Relaxed structures from a DFT study of an O vacancy in a stack of amorphous Al2O3 between W(110) electrodes with 6.2 more O per nm²

They can include metastable forms and reference structures, such as a clean host or a free molecule. Learned potentials proposed many of the starting structures, and made any amorphous part.

A periodic cell (Al66O112W80), relaxed in r2SCAN:
258
Lattice="10.3903 0 0 -0.9665 10.9352 0 0.2203 -0.4904 27.9733" pbc="T T T"
W 0.659 0.259 0.005
W 0.179 5.726 0.01
W 5.219 6.958 0.046
W 5.054 9.606 0.014
W 3.165 2.231 0.133
W 0.542 2.853 0.069
W 5.677 4.165 0.094
W 2.679 7.646 0.079
W 8.97 10.066 2.145
W 4.627 0.48 2.212
W 1.978 1.169 2.237
W 9.672 1.882 2.192
W 7.056 2.529 2.222
W 4.361 3.231 2.244
W 1.701 3.938 2.197
W 9.436 4.618 2.175
W 6.792 5.26 2.202
W 1.466 6.662 2.201
W 9.222 7.339 2.181
W 6.556 8.001 2.157
W 1.235 9.388 2.184
W 6.295 10.719 2.162
W 4.127 5.956 2.263
W 3.889 8.69 2.264
W 0.741 0.152 4.441
W 8.487 0.833 4.435
W 0.254 5.622 4.441
W 7.996 6.303 4.428
W 0.011 8.365 4.426
W 7.751 9.038 4.413
W 5.095 9.716 4.449
W 5.815 1.516 4.464
W 3.161 2.189 4.47
W 0.505 2.888 4.457
W 8.23 3.576 4.459
W 5.595 4.247 4.479
W 2.921 4.935 4.467
W 5.346 6.971 4.468
W 2.666 7.677 4.471
W 2.422 10.404 4.487
W 9.219 7.341 6.635
W 6.3 10.769 6.639
W 4.622 0.503 6.742
W 9.681 1.872 6.713
W 7.061 2.55 6.702
W 4.362 3.224 6.707
W 1.685 3.908 6.679
W 9.446 4.616 6.705
W 4.122 5.969 6.714
W 1.466 6.641 6.675
W 6.543 8.003 6.653
W 3.866 8.699 6.711
W 1.249 9.404 6.725
W 8.958 10.098 6.663
W 1.956 1.161 6.777
W 6.798 5.272 6.758
W -0.086 8.355 8.78
W 7.837 9.105 8.763
W 5.259 9.732 8.792
W 8.485 0.91 8.925
W 5.744 1.547 8.913
W 3.161 2.221 8.86
W 5.616 4.155 8.897
W 2.837 4.882 8.859
W 0.16 5.715 8.916
W 8.004 6.467 8.935
W 5.314 7.102 8.909
W 2.568 7.67 8.943
W 0.49 2.868 9.004
W 8.24 3.675 8.995
W 0.698 0.157 9.058
W 2.406 10.297 9.111
O 6.772 0.441 10.241
O 4.439 5.236 10.153
O 1.813 6.043 10.182
O 2.14 3.456 10.293
O 4.212 1.186 10.447
O 10.046 1.399 10.441
O -0.307 4.215 10.356
O 6.735 6.613 10.424
O 2.012 -0.14 10.566
O 7.047 3.843 10.558
O 2.649 8.883 10.833
Al 4.371 8.394 10.991
Al 1.075 4.341 11.65
Al 8.75 9.635 11.601
Al 6.908 -0.021 11.918
Al 4.282 5.336 11.884
Al 1.194 9.588 11.896
O 8.607 -0.033 12.147
O 8.277 8.038 12.141
Al 4.056 1.084 12.232
Al 6.873 6.906 12.205
O 4.926 6.973 12.173
O 5.274 9.326 12.217
Al 9.777 1.483 12.318
Al 7.247 3.962 12.404
O 0.783 2.742 12.523
O 5.387 4.199 12.534
O 0.739 7.945 12.47
O 2.716 5.248 12.628
O 7.991 5.582 12.622
O 8.332 2.537 12.7
O 0.329 5.56 12.711
O -0.345 10.318 12.71
Al 9.484 6.805 12.751
O 5.736 0.871 12.93
O 2.388 10.512 12.918
O 3.497 2.513 13.158
Al 1.78 6.687 13.18
Al 4.996 8.239 13.659
O 3.221 8.028 13.817
Al 1.848 2.526 13.876
Al 4.927 3.391 14.092
O 6.454 7.279 14.061
O 9.825 1.124 14.181
O 6.786 3.632 14.291
Al 2.463 9.51 14.416
Al 8.361 2.114 14.483
O 9.297 7.335 14.491
Al 0.656 -0.152 14.67
Al 5.737 0.347 14.677
O 1.997 1.068 14.846
O 5.365 9.576 14.832
O 1.547 6.517 15.028
O 0.843 9.24 14.973
O 4.831 1.909 15.231
O 1.475 3.665 15.218
O 4.12 4.51 15.316
Al 7.725 7.335 15.272
O 7.153 1.158 15.44
O 8.958 3.455 15.51
Al 2.436 5.095 15.556
Al 0.273 7.674 15.56
O 3.267 10.557 15.586
Al 7.51 4.411 15.71
Al 3.306 1.081 16.041
O 7.923 5.964 16.346
Al 0.068 3.55 16.394
O 7.368 8.663 16.401
O -0.773 10.524 16.412
Al 5.675 9.133 16.537
Al 6.116 2.041 16.707
O 6.286 3.781 16.752
Al 4.623 4.266 17.133
O 9.8 7.777 17.136
O 4.493 8.014 17.132
O 0.195 5.103 17.234
O 2.841 5.234 17.303
Al 8.773 9.273 17.326
O 0.115 2.279 17.474
O 4.384 2.351 17.52
O 2.417 0.732 17.55
Al 0.505 0.689 17.916
Al 9.106 6.115 17.944
O 5.368 10.221 17.919
O 7.123 1.717 18.084
Al 3.779 6.744 18.124
O 5.194 5.611 18.199
O 2.422 8.272 18.385
O 8.259 10.53 18.441
Al 1.458 5.253 18.617
Al 3.889 9.347 18.602
Al 3.541 1.339 18.748
O 8.212 4.569 18.671
Al 7.652 0.236 18.92
O 7.839 6.949 19.095
Al 7.711 2.962 19.223
Al 6.639 5.394 19.265
O 0.22 6.426 19.29
Al 1.006 8.063 19.44
O 4.182 -0.107 19.598
O 2.91 6.06 19.571
O -0.048 9.379 19.625
O 0.966 1.084 19.735
O 6.094 3.611 19.752
O 0.917 4.078 19.826
O 4.567 8.265 19.91
O 3.32 2.576 19.963
O 8.481 1.644 20.072
Al 1.572 2.582 20.405
O 6.185 10.53 20.591
Al 0.884 -0.322 20.83
Al 3.354 7.216 20.812
Al -0.183 5.223 20.864
Al 7.868 7.154 20.879
Al 4.837 3.186 20.958
O 6.483 6.005 20.994
O 1.786 7.994 21.088
Al 5.51 9.024 21.282
Al 4.019 0.067 21.433
O 9.009 4.097 21.422
Al 8.33 0.65 21.486
O 9.462 6.811 21.532
O 3.936 4.543 21.789
O 9.811 -0.285 21.866
O 2.269 0.175 21.918
O 4.841 1.604 21.868
O 7.172 8.476 21.871
O 1.144 5.563 22.037
O 4.007 9.655 22.129
O 1.655 2.761 22.171
O 6.17 3.75 22.345
O 4.388 7.156 22.254
Al 5.399 5.538 22.386
Al 0.718 7.32 22.383
Al 2.324 4.382 22.516
Al 7.922 3.493 22.559
O 7.603 1.717 22.683
Al 8.484 9.153 23.117
O -0.106 8.674 23.203
Al 5.892 2.031 23.283
Al 1.524 1.33 23.396
Al 3.632 8.426 23.505
O 2.166 7.251 23.729
O 5.917 5.849 24.069
O 0.015 2.149 24.213
O 7.582 10.426 24.16
O 5.707 0.501 24.256
O 3.085 1.645 24.274
O 8.038 3.814 24.314
O 2.571 4.536 24.253
O 8.14 7.791 24.353
O 5.29 8.649 24.367
O 2.547 9.667 24.397
O 0.944 -0.072 24.458
O 5.281 3.136 24.637
O -0.101 5.338 24.672
Al 0.791 9.254 24.753
Al 5.946 10.279 24.834
Al 4.069 0.31 24.912
Al 9.714 3.624 24.939
Al 1.585 6.029 24.929
Al 6.503 7.324 24.912
Al 3.54 3.24 24.994
Al 9.76 0.573 25.102
Al 6.496 4.479 25.213
Al 9.212 6.705 25.376
O 0.408 7.597 25.574
O 7.662 5.837 25.871
O 8.667 1.575 26.184
O 5.14 4.885 26.548
O 6.874 -0.351 26.609
O 2.772 3.02 26.561
O 2.179 5.751 26.607
O 6.336 7.922 26.641
O 1.042 9.679 26.636
O 8.779 10.196 26.557
O 4.259 0.5 26.657
O 10.189 3.599 26.684
W 8.355 2.933 27.845
W 0.237 7.861 27.75
W 8.635 0.357 27.877
W 3.215 4.473 27.945
W 8.214 5.776 27.905
W 8.11 8.43 27.931
W 5.945 1.009 27.965
W 2.653 9.775 27.967

A periodic cell (Al66O112W80), relaxed in r2SCAN:
258
Lattice="10.3903 0 0 -0.9665 10.9352 0 0.2203 -0.4904 27.9733" pbc="T T T"
W 5.211 7.01 0.026
W 5.051 9.657 0.001
W 3.154 2.284 0.115
W 0.527 2.907 0.065
W 5.668 4.217 0.075
W 2.672 7.692 0.066
W 6.548 8.049 2.14
W 8.961 10.117 2.125
W 6.281 10.771 2.134
W 4.614 0.528 2.188
W 1.968 1.224 2.217
W 9.662 1.935 2.168
W 7.041 2.581 2.2
W 4.348 3.287 2.228
W 1.69 3.986 2.18
W 9.422 4.667 2.167
W 6.78 5.312 2.178
W 1.451 6.709 2.184
W 9.212 7.384 2.161
W 3.875 8.737 2.243
W 1.221 9.434 2.166
W 4.115 6.001 2.253
W 0.726 0.207 4.413
W 8.468 0.893 4.416
W 5.805 1.571 4.435
W 3.15 2.253 4.442
W 0.501 2.946 4.439
W 8.222 3.636 4.423
W 0.254 5.666 4.427
W 7.988 6.357 4.415
W 5.335 7.021 4.443
W 0.004 8.413 4.412
W 7.736 9.093 4.375
W 5.083 9.764 4.417
W 2.41 10.461 4.446
W 5.587 4.293 4.48
W 2.909 4.997 4.463
W 2.656 7.726 4.457
W 9.203 7.381 6.601
W 6.536 8.059 6.614
W 8.954 10.146 6.627
W 6.284 10.806 6.609
W 4.595 0.556 6.672
W 1.951 1.231 6.717
W 9.634 1.934 6.657
W 7.026 2.621 6.708
W 4.338 3.313 6.694
W 1.688 3.956 6.701
W 9.437 4.661 6.689
W 6.795 5.328 6.734
W 4.127 6.006 6.72
W 1.457 6.693 6.695
W 3.852 8.758 6.663
W 1.234 9.427 6.692
W 5.768 1.644 8.734
W 7.815 9.114 8.733
W 0.654 0.271 8.781
W 5.349 7.204 8.812
W -0.081 8.435 8.838
W 5.212 9.825 8.791
W 8.488 0.892 8.899
W 3.131 2.17 8.927
W 0.467 2.911 8.949
W 0.154 5.794 8.893
W 7.997 6.487 8.899
W 2.693 7.64 8.935
W 8.21 3.709 8.999
W 2.88 4.913 8.953
W 2.497 10.386 9.038
W 5.563 4.235 9.05
O 0.69 9.934 10.043
O 6.647 0.57 10.221
O 1.842 6.163 10.167
O 10.005 1.37 10.344
O 1.967 3.465 10.323
O 9.912 4.16 10.326
O 6.611 6.368 10.338
O 4.206 4.786 10.48
O 3.557 0.947 10.616
O 7.054 3.689 10.605
O 2.661 8.875 10.783
Al 4.369 8.342 10.975
Al 8.469 9.498 11.375
Al 0.723 4.03 11.643
Al 1.049 9.528 11.773
Al 6.781 -0.033 11.852
Al 4.28 5.264 12.135
O 4.921 6.937 12.134
O 8.247 7.885 12.07
O -0.519 10.373 12.143
O 8.452 -0.158 12.157
Al 6.864 6.729 12.16
O 5.17 9.316 12.214
Al 3.91 1.023 12.311
Al 9.858 1.09 12.313
Al 7.355 3.809 12.437
O 0.686 7.931 12.517
O 0.777 2.513 12.589
O 0.468 5.49 12.613
O 8.073 5.456 12.586
O 8.479 2.38 12.717
O 5.518 4.201 12.682
Al 9.512 6.728 12.727
O 5.619 0.808 12.926
O 2.089 10.507 12.893
Al 1.806 6.737 13.236
O 3.523 2.495 13.25
O 2.985 5.396 13.312
Al 4.978 8.205 13.644
O 3.162 8.094 13.768
Al 1.881 2.505 13.942
O 6.433 7.18 14.016
Al 5.062 3.29 14.159
O 9.845 0.843 14.268
O 6.961 3.449 14.325
Al 2.286 9.512 14.357
Al 8.436 1.976 14.491
O 9.286 7.24 14.469
Al 5.762 0.233 14.664
O 5.372 9.481 14.857
O 1.989 1.138 15.072
O 1.533 3.777 15.114
O 1.52 6.602 15.063
O 0.654 9.326 15.055
Al 0.643 -0.057 15.194
Al 7.7 7.266 15.242
O 4.947 1.817 15.271
Al 2.64 5.169 15.266
O 7.222 1.006 15.435
O 4.288 4.392 15.373
O 3.212 10.512 15.442
O 9.092 3.265 15.598
Al 0.203 7.652 15.587
Al 7.65 4.272 15.755
Al 3.452 1.065 16.101
O 7.958 5.88 16.313
Al 0.246 3.589 16.366
O 7.411 8.627 16.35
Al 5.719 9.123 16.578
Al 6.237 1.904 16.719
O 6.407 3.651 16.774
O 9.557 10.595 16.879
Al 4.734 4.169 17.117
O 0.185 5.111 17.226
O 2.87 5.291 17.169
O 9.78 7.752 17.174
O 4.571 7.973 17.194
O 0.671 2.37 17.443
O 4.469 2.296 17.52
O 2.674 0.555 17.633
Al 8.689 9.154 17.568
O 5.134 10.339 17.807
Al 9.121 6.058 17.929
Al 0.925 0.795 18.008
Al 3.843 6.635 18.041
O 7.23 1.635 18.113
O 5.25 5.506 18.191
O 2.367 8.329 18.337
Al 1.496 5.275 18.54
Al 3.825 9.327 18.59
O 8.264 4.491 18.664
O 7.699 9.872 18.732
Al 3.736 1.32 18.813
Al 7.495 0.126 19.013
O 7.859 6.864 19.064
Al 7.78 2.895 19.259
Al 6.692 5.324 19.269
O 0.241 6.427 19.274
Al 0.974 8.092 19.389
O 2.949 6.08 19.506
O -0.082 9.433 19.573
O 4.226 -0.119 19.705
O 1.01 1.102 19.778
O 6.157 3.539 19.78
O 0.972 4.111 19.8
O 4.558 8.322 19.92
O 3.383 2.588 19.955
O 8.564 1.568 20.084
Al 1.638 2.629 20.392
O 6.993 -0.301 20.735
Al -0.169 5.249 20.815
Al 3.347 7.249 20.76
Al 7.85 7.183 20.832
Al 0.879 -0.328 20.859
Al 4.872 3.201 20.991
O 6.485 6.003 20.97
O 1.762 8.009 21.039
Al 5.462 9.043 21.321
O 9.017 4.114 21.383
Al 4.021 0.081 21.497
Al 8.314 0.65 21.525
O 9.451 6.844 21.493
O 3.94 4.568 21.772
O 7.148 8.493 21.847
O 9.8 -0.296 21.873
O 2.257 0.186 21.946
O 4.827 1.634 21.918
O 1.135 5.588 22.02
O 1.681 2.789 22.157
O 4.375 7.177 22.225
O 3.959 9.652 22.186
Al 0.704 7.342 22.348
O 6.171 3.784 22.351
Al 5.393 5.577 22.367
Al 7.93 3.539 22.543
Al 2.327 4.42 22.498
O 7.617 1.767 22.696
Al 8.469 9.162 23.094
O -0.11 8.696 23.181
Al 5.908 2.061 23.302
Al 1.523 1.36 23.389
Al 3.61 8.432 23.517
O 2.155 7.273 23.709
O 5.908 5.881 24.053
O 7.564 10.449 24.14
O 0.012 2.183 24.193
O 2.571 4.57 24.236
O 5.703 0.525 24.26
O 3.078 1.671 24.276
O 8.041 3.866 24.299
O 8.134 7.819 24.337
O 0.93 -0.042 24.448
O 5.281 8.662 24.364
O 2.535 9.684 24.423
O 5.285 3.167 24.642
O -0.106 5.372 24.656
Al 0.775 9.286 24.739
Al 5.934 10.293 24.825
Al 4.061 0.335 24.908
Al 9.713 3.657 24.923
Al 1.578 6.057 24.909
Al 6.501 7.348 24.903
Al 3.541 3.272 24.975
Al 9.744 0.603 25.077
Al 6.494 4.518 25.2
Al 9.208 6.738 25.36
O 0.397 7.635 25.56
O 7.649 5.885 25.857
O 8.664 1.618 26.164
O 2.779 3.074 26.542
O 5.131 4.937 26.533
O 8.765 10.238 26.542
O 6.868 -0.306 26.595
O 4.252 0.544 26.649
O 2.166 5.795 26.591
O 6.334 7.968 26.629
O 1.022 9.717 26.63
O 10.179 3.644 26.669
W 0.226 7.905 27.735
W 8.346 2.98 27.824
W 8.623 0.403 27.859
W 5.936 1.063 27.943
W 3.211 4.522 27.927
W 8.202 5.816 27.896
W 8.1 8.476 27.912
W 0.869 -0.188 27.966
W 0.398 5.279 27.968
W 2.643 9.823 27.951

A periodic cell (Al66O113W80), relaxed in r2SCAN:
259
Lattice="10.3903 0 0 -0.9665 10.9352 0 0.2203 -0.4904 27.9733" pbc="T T T"
W 0.65 0.28 0.003
W 0.171 5.747 0.009
W 5.204 6.98 0.042
W 5.047 9.628 0.014
W 3.153 2.249 0.132
W 0.53 2.877 0.07
W 5.668 4.184 0.09
W 2.667 7.662 0.079
W 8.96 10.091 2.145
W 4.613 0.504 2.211
W 1.965 1.198 2.239
W 9.659 1.907 2.188
W 7.041 2.552 2.221
W 4.349 3.256 2.244
W 1.689 3.96 2.198
W 9.422 4.641 2.178
W 6.778 5.285 2.198
W 1.452 6.684 2.203
W 9.211 7.364 2.179
W 6.546 8.022 2.153
W 1.223 9.413 2.181
W 6.28 10.745 2.158
W 4.112 5.977 2.262
W 3.875 8.714 2.261
W 0.728 0.175 4.436
W 8.469 0.861 4.438
W 0.239 5.646 4.44
W 7.981 6.324 4.426
W -0.003 8.39 4.43
W 7.736 9.066 4.402
W 5.076 9.741 4.442
W 5.797 1.546 4.468
W 3.145 2.219 4.473
W 0.489 2.917 4.459
W 8.21 3.605 4.454
W 5.573 4.272 4.486
W 2.91 4.959 4.478
W 5.329 6.994 4.461
W 2.649 7.702 4.468
W 2.407 10.437 4.477
W 9.201 7.364 6.628
W 6.525 8.041 6.624
W 6.283 10.804 6.637
W 4.598 0.534 6.75
W 9.653 1.901 6.679
W 7.017 2.596 6.713
W 4.343 3.263 6.739
W 1.67 3.941 6.703
W 9.43 4.636 6.711
W 4.111 5.987 6.735
W 1.46 6.658 6.68
W 3.843 8.742 6.686
W 1.23 9.427 6.729
W 8.948 10.122 6.668
W 1.939 1.195 6.759
W 6.785 5.302 6.753
W 7.796 9.115 8.746
W 5.345 7.193 8.819
W -0.07 8.331 8.757
W 5.238 9.764 8.784
W 8.423 0.993 8.907
W 5.713 1.597 8.934
W 3.1 2.231 8.859
W 2.877 4.928 8.937
W 0.146 5.76 8.899
W 7.96 6.459 8.883
W 0.708 0.222 9.041
W 0.413 2.848 8.965
W 8.181 3.647 9.012
W 5.556 4.206 9.041
W 2.602 7.661 8.955
W 2.381 10.306 9.11
O 6.76 0.461 10.245
O 1.812 6.086 10.211
O 9.282 9.472 10.199
O 1.972 3.444 10.287
O 9.909 4.162 10.319
O 6.641 6.439 10.375
O 4.189 1.217 10.452
O 9.984 1.327 10.463
O 4.214 4.793 10.461
O 1.995 -0.171 10.564
O 7.015 3.768 10.614
O 2.673 8.889 10.842
Al 4.385 8.345 10.976
Al 0.793 4.141 11.586
Al 6.898 -0.044 11.909
Al 8.769 9.538 11.906
Al 1.226 9.591 11.908
Al 4.253 5.292 12.109
O 4.919 6.951 12.149
O 8.265 7.906 12.12
O 8.588 -0.13 12.2
Al 4.076 1.1 12.238
Al 6.86 6.768 12.178
O 5.265 9.307 12.193
Al 9.779 1.363 12.364
Al 7.295 3.885 12.44
O 0.716 7.944 12.467
O 0.768 2.64 12.558
O 0.45 5.516 12.636
O 8.061 5.496 12.612
O 8.368 2.461 12.709
O 5.502 4.268 12.684
Al 9.511 6.711 12.754
O -0.316 10.333 12.807
O 5.755 0.862 12.934
O 2.387 10.543 12.932
O 3.545 2.549 13.149
Al 1.81 6.76 13.242
O 2.94 5.38 13.26
Al 5.009 8.225 13.637
O 3.22 8.084 13.804
Al 1.904 2.537 13.886
O 6.457 7.225 14.032
O 9.811 1.069 14.231
Al 5.024 3.354 14.155
O 6.898 3.517 14.355
Al 2.467 9.545 14.444
Al 8.372 2.094 14.527
O 9.304 7.304 14.479
Al 0.692 -0.126 14.747
Al 5.769 0.322 14.686
O 5.388 9.55 14.813
O 2.038 1.096 14.889
O 0.846 9.26 14.998
O 1.52 6.572 15.057
O 4.879 1.877 15.23
O 1.54 3.718 15.167
Al 2.594 5.152 15.282
Al 7.721 7.3 15.262
O 4.256 4.456 15.363
O 7.183 1.097 15.486
O 9.029 3.415 15.556
Al 0.262 7.689 15.582
O 3.3 10.554 15.611
Al 7.57 4.351 15.788
Al 3.354 1.092 16.097
O 7.928 5.942 16.349
Al 0.174 3.575 16.376
O 7.379 8.651 16.377
Al 5.687 9.127 16.53
O -0.76 10.526 16.46
Al 6.136 1.993 16.731
O 6.319 3.731 16.804
Al 4.642 4.252 17.137
O 9.785 7.783 17.145
O 4.507 8.006 17.112
O 0.173 5.112 17.239
O 2.851 5.275 17.189
Al 8.76 9.27 17.345
O 0.3 2.297 17.45
O 4.374 2.286 17.499
O 2.455 0.644 17.58
Al 0.563 0.688 17.931
O 5.379 10.207 17.921
Al 9.117 6.112 17.952
Al 3.762 6.714 18.044
O 7.124 1.696 18.123
O 5.202 5.603 18.189
O 2.433 8.279 18.374
O 8.251 10.512 18.468
Al 1.47 5.26 18.558
Al 3.903 9.331 18.606
O 8.212 4.564 18.682
Al 3.55 1.302 18.773
Al 7.655 0.218 18.943
O 7.842 6.95 19.092
Al 7.706 2.961 19.243
Al 6.639 5.398 19.263
O 0.234 6.432 19.281
Al 1.021 8.066 19.433
O 2.922 6.051 19.521
O 4.208 -0.122 19.627
O -0.031 9.382 19.639
O 0.978 1.084 19.746
O 6.089 3.61 19.757
O 0.937 4.095 19.804
O 4.588 8.273 19.92
O 3.331 2.57 19.956
O 8.503 1.657 20.09
Al 1.578 2.597 20.388
O 6.189 10.544 20.615
Al 0.894 -0.321 20.842
Al -0.166 5.232 20.842
Al 3.374 7.198 20.777
Al 7.875 7.157 20.875
Al 4.835 3.186 20.959
O 6.488 6.008 20.993
O 1.81 7.982 21.076
Al 5.515 9.031 21.29
Al 4.03 0.066 21.45
O 9.024 4.113 21.425
Al 8.341 0.664 21.499
O 9.473 6.821 21.521
O 3.937 4.547 21.782
O 9.82 -0.277 21.876
O 2.279 0.175 21.93
O 4.843 1.611 21.878
O 7.18 8.479 21.872
O 1.149 5.568 22.032
O 4.019 9.66 22.147
O 1.658 2.765 22.159
O 4.382 7.15 22.247
O 6.174 3.759 22.348
Al 5.401 5.544 22.382
Al 0.726 7.325 22.369
Al 2.324 4.386 22.507
Al 7.929 3.509 22.555
O 7.611 1.732 22.693
Al 8.487 9.16 23.112
O -0.1 8.678 23.195
Al 5.899 2.045 23.286
Al 1.525 1.336 23.389
Al 3.63 8.425 23.498
O 2.162 7.261 23.732
O 5.917 5.86 24.067
O 0.017 2.16 24.213
O 2.569 4.543 24.247
O 7.578 10.435 24.159
O 5.706 0.514 24.26
O 3.082 1.654 24.275
O 8.039 3.832 24.314
O 8.14 7.804 24.353
O 5.288 8.654 24.368
O 2.547 9.673 24.401
O 0.94 -0.064 24.456
O 5.28 3.149 24.64
O -0.102 5.351 24.669
Al 0.79 9.262 24.745
Al 5.942 10.286 24.831
Al 4.067 0.319 24.909
Al 9.715 3.637 24.933
Al 1.585 6.033 24.92
Al 6.502 7.336 24.91
Al 3.538 3.249 24.989
Al 9.756 0.585 25.096
Al 6.495 4.493 25.209
Al 9.209 6.716 25.367
O 0.397 7.615 25.578
O 7.658 5.855 25.871
O 8.665 1.591 26.184
O 5.137 4.905 26.548
O 6.866 -0.332 26.607
O 2.772 3.041 26.558
O 2.165 5.766 26.604
O 6.331 7.94 26.643
O 1.033 9.694 26.638
O 8.771 10.214 26.558
O 4.252 0.519 26.656
O 10.177 3.62 26.683
W 0.226 7.882 27.745
W 8.346 2.951 27.843
W 8.624 0.374 27.875
W 3.203 4.492 27.943
W 8.207 5.796 27.905
W 8.1 8.452 27.929
W 5.933 1.035 27.956
W 2.642 9.795 27.966
